Relaxed crystal structures

Ca2B2O5 (P21/c), relaxed in r2SCAN:
{"group": "P2_1/c", "cell": {"a": 10.144, "b": 3.561, "c": 12.677, "beta": 106.79}, "sites": [["Ca", "4e", 0.0874, 0.2156, 0.1728], ["Ca", "4e", 0.3794, 0.7253, 0.1221], ["B", "4e", 0.191, 0.1583, 0.4414], ["B", "4e", 0.336, 0.7063, 0.8344], ["O", "4e", 0.0729, 0.2036, 0.3582], ["O", "4e", 0.2115, 0.2191, 0.0464], ["O", "4e", 0.2343, 0.7242, 0.2399], ["O", "4e", 0.3069, 0.5405, 0.9268], ["O", "4e", 0.5306, 0.2235, 0.1589]]}

Li2Si2O5 (P21/c), relaxed in r2SCAN:
{"group": "P2_1/c", "cell": {"a": 7.806, "b": 4.747, "c": 11.003, "beta": 107.37}, "sites": [["Li", "4e", 0.3901, 0.7895, 0.4446], ["Li", "4e", 0.1793, 0.18, 0.4702], ["Si", "4e", 0.0087, 0.183, 0.1709], ["Si", "4e", 0.4, 0.2988, 0.2738], ["O", "4e", -0.004, 0.8432, 0.1968], ["O", "4e", 0.4478, 0.6372, 0.2772], ["O", "4e", 0.211, 0.2483, 0.1592], ["O", "4e", 0.3954, 0.2024, 0.4105], ["O", "4e", 0.8541, 0.2771, 0.0504]]}

Na2Si2O5 (I41), relaxed in r2SCAN:
{"group": "I4_1", "cell": {"a": 11.75, "c": 7.13}, "sites": [["Na", "8b", 0.8902, 0.1401, 0.232], ["Na", "8b", 0.2339, 0.4112, 0.7448], ["Si", "8b", 0.8622, 0.3315, 0.9432], ["Si", "8b", 0.1057, 0.2662, 0.0235], ["O", "8b", 0.8081, 0.3467, 0.1558], ["O", "8b", 0.8028, 0.4055, 0.7875], ["O", "8b", -0.0008, 0.3493, -0.0297], ["O", "8b", 0.146, 0.213, 0.8188], ["O", "8b", 0.0862, 0.1764, 0.1853]]}

Na2Si2O5 (P21/c), relaxed in r2SCAN:
{"group": "P2_1/n", "cell": {"a": 8.386, "b": 11.999, "c": 4.823, "beta": 89.39}, "sites": [["Na", "4e", 0.1198, 0.4634, 0.2682], ["Na", "4e", 0.6301, 0.4963, 0.2583], ["Si", "4e", 0.0511, 0.3034, 0.8092], ["Si", "4e", 0.6763, 0.3211, 0.8068], ["O", "4e", 0.8622, 0.2912, 0.7423], ["O", "4e", 0.1141, 0.4259, 0.7495], ["O", "4e", 0.6345, 0.447, 0.74], ["O", "4e", 0.073, 0.2729, 0.1393], ["O", "4e", 0.6414, 0.2967, 0.1377]]}

Na2Si2O5 (P21), relaxed in r2SCAN:
{"group": "P2_1", "cell": {"a": 8.34, "b": 4.833, "c": 6.417, "beta": 108.86}, "sites": [["Na", "2a", 0.1139, 0.4474, 0.4446], ["Na", "2a", 0.6162, 0.456, 0.4668], ["Si", "2a", 0.972, -0.0079, 0.1276], ["Si", "2a", 0.5901, -0.001, 0.1275], ["O", "2a", 0.7746, 0.9349, 0.1024], ["O", "2a", 0.0917, 0.9292, 0.3706], ["O", "2a", 0.5923, 0.9364, 0.3711], ["O", "2a", 0.9885, 0.3204, 0.0701], ["O", "2a", 0.5484, 0.3284, 0.071]]}

Na2Si2O5 (P21), relaxed in r2SCAN:
{"group": "P2_1", "cell": {"a": 8.119, "b": 4.841, "c": 6.142, "beta": 104.13}, "sites": [["Na", "2a", 0.3796, 0.753, 0.3872], ["Na", "2a", 0.1371, 0.2353, 0.4436], ["Si", "2a", 0.0271, 0.1891, 0.8635], ["Si", "2a", 0.4027, 0.2962, 0.0532], ["O", "2a", 0.0146, 0.8615, 0.9275], ["O", "2a", 0.4526, 0.6239, 0.0365], ["O", "2a", 0.2257, 0.2473, 0.8591], ["O", "2a", 0.3901, 0.2303, 0.3018], ["O", "2a", 0.9055, 0.2496, 0.6257]]}
